Relaxed point defects in Bi3Pd3O11 (Pn-3)

Each is one defect in a periodic cell, named by the atoms that it adds and removes. Nearby atoms may have rearranged, and its site needn't be the most stable one. Unless it was free, the lattice is the bulk crystal's, which may come from another functional.

One O vacancy (Bi12O43Pd12), relaxed in r2SCAN:
67
Lattice="9.3352 0 0 0 9.3352 0 0 0 9.3352" pbc="T T T"
O 0.743 7.023 0.348
O 3.903 6.962 0.323
O 7.023 0.348 0.743
O 6.973 4.316 0.737
Pd 7.048 2.338 0.847
O 7.004 6.99 0.966
Bi 3.957 1.163 1.146
Bi 1.146 3.957 1.163
O 3.27 3.276 1.393
O 5.624 2.295 2.277
O 8.381 2.326 2.3
O 5.013 5.441 2.273
Pd 6.992 5.527 2.317
O 2.277 5.624 2.295
Pd 0.847 7.048 2.338
Pd 3.774 7.02 2.295
O 2.3 8.381 2.326
Pd 7.01 8.447 2.324
O 5.01 8.572 2.348
O 8.977 8.601 2.303
O 8.98 5.446 2.361
O 3.276 1.393 3.27
O 1.393 3.27 3.276
Bi 3.603 3.603 3.603
O 7.003 6.986 3.681
Pd 7.02 2.295 3.774
O 6.962 0.323 3.903
O 7.03 4.286 3.882
Bi 1.163 1.146 3.957
O 0.737 6.973 4.316
O 3.882 7.03 4.286
Bi 9.299 4.7 4.693
Bi 4.693 9.299 4.7
O 5.441 2.273 5.013
O 8.572 2.348 5.01
O 2.273 5.013 5.441
O 2.361 8.98 5.446
Pd 2.317 6.992 5.527
O 2.295 2.277 5.624
Bi 5.731 5.731 5.731
Bi 8.252 8.245 5.719
O 7.944 6.044 6.044
O 6.044 7.944 6.044
O 0.348 0.743 7.023
O 4.316 0.737 6.973
Pd 2.338 0.847 7.048
O 6.99 0.966 7.004
Pd 5.527 2.317 6.992
Pd 8.447 2.324 7.01
O 6.986 3.681 7.003
Pd 2.295 3.774 7.02
O 0.323 3.903 6.962
O 4.286 3.882 7.03
O 0.966 7.004 6.99
O 3.681 7.003 6.986
O 6.044 6.044 7.944
O 7.986 7.986 7.986
Bi 5.719 8.252 8.245
Bi 8.245 5.719 8.252
O 2.326 2.3 8.381
Pd 2.324 7.01 8.447
O 2.348 5.01 8.572
O 2.303 8.977 8.601
O 8.601 2.303 8.977
O 5.446 2.361 8.98
Bi 4.7 4.693 9.299
Bi 9.273 9.273 9.273
